Relaxed structures: P-3m1 Ti2O(0001) on P6/mmm NdGa2(10-11)

12 cells of Ti2O(0001) on 4 of NdGa2(10-11), with [11-20] along [2-1-1-3]; the film is strained by +3.5% and +2.2% in the plane and −2.1% along its normal. The learned potential PET-MAD placed the film on the substrate, for up to three pairs of terminations. DFT then relaxed up to 6 Å on each side of the interface, with the rest of the substrate held and the rest of the film rigid, and the same atoms of each slab alone.

The interface (40 Ga, 20 Nd, 36 O and 72 Ti atoms), relaxed in r2SCAN+rVV10:
168
Lattice="2.116 5.6444 0 -14.812 5.6444 0 0 0 40.32" pbc="T T F"
Ga -6.354 3.839 6.746
Ga -2.122 3.839 6.746
Ga -12.702 9.483 6.746
Ga -8.47 9.483 6.746
Nd -4.237 1.673 6.967
Nd -0.005 1.673 6.967
Nd -10.585 7.317 6.967
Nd -6.353 7.317 6.967
Ga -12.702 4.878 7.475
Ga -8.47 4.878 7.475
Ga -4.238 4.878 7.475
Ga -0.006 4.878 7.475
Ga -2.121 1.019 9.266
Ga -12.701 6.664 9.266
Ga -8.469 6.664 9.266
Ga -4.237 6.664 9.266
Nd -10.574 4.206 9.948
Nd -6.342 4.206 9.948
Nd -2.11 4.206 9.948
Nd -12.69 9.851 9.948
Ga -4.237 1.763 10.305
Ga -0.006 1.763 10.305
Ga -10.585 7.407 10.305
Ga -6.354 7.407 10.305
Ga -8.464 3.31 12.249
Ga -4.232 3.311 12.249
Ga 0 3.311 12.249
Ga -10.58 8.955 12.249
Nd -2.116 0.885 12.714
Nd -12.696 6.529 12.714
Nd -8.464 6.529 12.714
Nd -4.232 6.529 12.714
Ga -10.58 4.104 13.178
Ga -6.348 4.104 13.178
Ga -2.116 4.104 13.178
Ga -12.696 9.748 13.178
Ga -6.328 5.646 15.04
Ga -14.765 5.691 15.019
Ga -10.595 5.699 15.017
Ga -2.152 5.666 15.025
Nd -8.444 3.231 15.537
Nd -4.232 3.236 15.532
Nd -0.004 3.231 15.538
Nd -10.583 8.894 15.535
Ga 0.003 6.43 15.865
Ga -8.439 6.512 15.933
Ga -4.244 6.55 15.986
Ga -12.689 6.559 16.041
Ga -2.103 2.308 17.745
Ga -8.432 7.899 18.049
Nd -6.29 5.471 18.108
Nd -2.147 5.471 18.135
Nd -10.49 5.638 18.083
Nd 2.044 5.573 18.154
Ga -4.289 7.791 18.274
Ga -12.636 7.851 18.43
Ga -10.462 9.263 18.633
Ga -4.182 3.092 18.776
Ga -0.084 3.301 18.826
Ga -8.51 3.421 18.797
Ti -2.155 1.938 20.677
Ti -12.164 5.432 20.846
Ti -8.195 8.723 20.816
Ti -6.943 3.734 20.902
Ti -9.031 5.823 20.896
Ti -5.894 6.672 20.884
Ti -2.96 7.081 20.88
Ti -13.997 7.605 20.93
Ti -11.032 8.057 20.907
Ti -4.048 4.366 20.996
Ti -1.076 4.698 20.986
Ti 1.793 4.925 21.004
Ti -6.376 8.278 23.047
Ti -0.615 1.054 23.096
Ti -5.48 3.057 23.125
Ti -2.507 3.469 23.117
Ti 0.478 3.858 23.125
Ti -10.454 4.895 23.073
Ti -7.389 5.424 23.081
Ti -1.445 6.302 23.125
Ti -12.398 7.186 23.144
Ti -9.38 7.695 23.108
Ti -11.334 10.011 23.075
Ti -4.422 5.903 23.151
O -3.841 2.397 24.394
O -0.872 2.821 24.389
O -8.785 4.3 24.355
O -5.784 4.773 24.383
O -2.773 5.214 24.393
O 0.194 5.639 24.39
O -13.754 6.089 24.377
O -10.724 6.583 24.377
O -7.712 7.11 24.358
O -4.74 7.613 24.376
O -12.674 8.936 24.382
O -9.673 9.414 24.366
Ti -2.207 1.748 25.631
Ti 0.783 2.193 25.631
Ti -7.141 3.66 25.628
Ti -4.139 4.128 25.629
Ti -1.15 4.573 25.636
Ti 1.843 5.019 25.636
Ti -12.084 5.49 25.626
Ti -9.079 5.986 25.626
Ti -6.082 6.487 25.628
Ti -3.078 6.946 25.63
Ti -11.025 8.313 25.625
Ti -8.022 8.81 25.621
Ti -0.578 1.122 27.86
Ti -5.516 3.003 27.86
Ti -2.518 3.474 27.86
Ti 0.48 3.944 27.86
Ti -10.453 4.885 27.86
Ti -7.455 5.355 27.86
Ti -4.458 5.826 27.86
Ti -1.46 6.296 27.86
Ti -12.393 7.237 27.86
Ti -9.395 7.707 27.86
Ti -6.397 8.177 27.86
Ti -11.335 10.059 27.86
O -3.867 2.377 29.115
O -0.869 2.848 29.115
O -8.804 4.259 29.115
O -5.807 4.729 29.115
O -2.809 5.2 29.115
O 0.189 5.67 29.115
O -13.742 6.14 29.115
O -10.744 6.611 29.115
O -7.746 7.081 29.115
O -4.749 7.551 29.115
O -12.684 8.963 29.115
O -9.686 9.433 29.115
Ti -2.215 1.747 30.328
Ti 0.783 2.217 30.328
Ti -7.152 3.628 30.328
Ti -4.155 4.099 30.328
Ti -1.157 4.569 30.328
Ti 1.841 5.04 30.328
Ti -12.09 5.51 30.328
Ti -9.092 5.98 30.328
Ti -6.094 6.451 30.328
Ti -3.097 6.921 30.328
Ti -11.032 8.332 30.328
Ti -8.034 8.803 30.328
Ti -0.588 1.12 32.671
Ti -5.526 3.002 32.671
Ti -2.528 3.472 32.671
Ti 0.47 3.942 32.671
Ti -10.463 4.883 32.671
Ti -7.465 5.353 32.671
Ti -4.468 5.824 32.671
Ti -1.47 6.294 32.671
Ti -12.403 7.235 32.671
Ti -9.405 7.705 32.671
Ti -6.407 8.176 32.671
Ti -11.345 10.057 32.671
O -3.889 2.373 33.519
O -0.892 2.843 33.519
O -8.827 4.254 33.519
O -5.829 4.725 33.519
O -2.831 5.195 33.519
O 0.166 5.665 33.519
O -13.764 6.136 33.519
O -10.766 6.606 33.519
O -7.769 7.076 33.519
O -4.771 7.547 33.519
O -12.706 8.958 33.519
O -9.708 9.428 33.519

The strained slab of P-3m1 Ti2O(0001) alone (36 O and 72 Ti atoms), relaxed in r2SCAN+rVV10:
108
Lattice="2.116 5.6444 0 -14.812 5.6444 0 0 0 25.6" pbc="T T F"
Ti -2.161 1.716 6.48
Ti -7.106 3.591 6.477
Ti -4.098 4.07 6.478
Ti -1.109 4.536 6.476
Ti -12.035 5.479 6.477
Ti -9.045 5.949 6.476
Ti -6.04 6.421 6.479
Ti -3.046 6.882 6.476
Ti -13.976 7.823 6.478
Ti -10.981 8.293 6.477
Ti -7.98 8.767 6.479
Ti -12.923 10.653 6.477
Ti -0.542 1.082 8.668
Ti -5.479 2.964 8.663
Ti -2.482 3.435 8.668
Ti 0.516 3.903 8.665
Ti -10.416 4.845 8.667
Ti -7.419 5.316 8.664
Ti -4.42 5.787 8.668
Ti -1.423 6.256 8.666
Ti -12.355 7.197 8.669
Ti -9.359 7.668 8.667
Ti -6.36 8.138 8.669
Ti -11.298 10.02 8.664
O -3.828 2.337 9.941
O -0.83 2.807 9.942
O -8.765 4.218 9.941
O -5.768 4.688 9.94
O -2.77 5.159 9.941
O 0.228 5.629 9.941
O -13.703 6.099 9.941
O -10.705 6.57 9.941
O -7.707 7.04 9.941
O -4.709 7.511 9.941
O -12.645 8.922 9.941
O -9.647 9.392 9.941
Ti -2.181 1.71 11.193
Ti 0.817 2.18 11.193
Ti -7.118 3.592 11.193
Ti -4.121 4.062 11.193
Ti -1.122 4.532 11.193
Ti 1.875 5.002 11.193
Ti -12.056 5.473 11.193
Ti -9.058 5.943 11.193
Ti -6.06 6.414 11.193
Ti -3.063 6.885 11.192
Ti -10.998 8.295 11.193
Ti -8 8.766 11.193
Ti -0.557 1.078 13.419
Ti -5.494 2.96 13.419
Ti -2.497 3.43 13.419
Ti 0.501 3.9 13.419
Ti -10.432 4.841 13.419
Ti -7.434 5.311 13.419
Ti -4.436 5.782 13.419
Ti -1.439 6.252 13.419
Ti -12.371 7.193 13.419
Ti -9.374 7.663 13.419
Ti -6.376 8.134 13.419
Ti -11.313 10.015 13.419
O -3.846 2.334 14.673
O -0.848 2.804 14.673
O -8.783 4.215 14.673
O -5.785 4.686 14.673
O -2.788 5.156 14.673
O 0.21 5.626 14.673
O -13.72 6.097 14.673
O -10.723 6.567 14.673
O -7.725 7.037 14.673
O -4.728 7.508 14.673
O -12.662 8.919 14.673
O -9.665 9.389 14.673
Ti -2.194 1.703 15.887
Ti 0.804 2.174 15.887
Ti -7.131 3.585 15.887
Ti -4.134 4.055 15.887
Ti -1.136 4.526 15.887
Ti 1.862 4.996 15.887
Ti -12.069 5.466 15.887
Ti -9.071 5.937 15.887
Ti -6.073 6.407 15.887
Ti -3.076 6.878 15.887
Ti -11.011 8.289 15.887
Ti -8.013 8.759 15.887
Ti -0.567 1.077 18.23
Ti -5.504 2.958 18.23
Ti -2.507 3.428 18.23
Ti 0.491 3.899 18.23
Ti -10.442 4.839 18.23
Ti -7.444 5.31 18.23
Ti -4.446 5.78 18.23
Ti -1.449 6.251 18.23
Ti -12.381 7.191 18.23
Ti -9.384 7.662 18.23
Ti -6.386 8.132 18.23
Ti -11.323 10.014 18.23
O -3.868 2.329 19.077
O -0.87 2.8 19.077
O -8.805 4.211 19.077
O -5.808 4.681 19.077
O -2.81 5.151 19.077
O 0.187 5.622 19.077
O -13.743 6.092 19.077
O -10.745 6.562 19.077
O -7.747 7.033 19.077
O -4.75 7.503 19.077
O -12.685 8.914 19.077
O -9.687 9.385 19.077
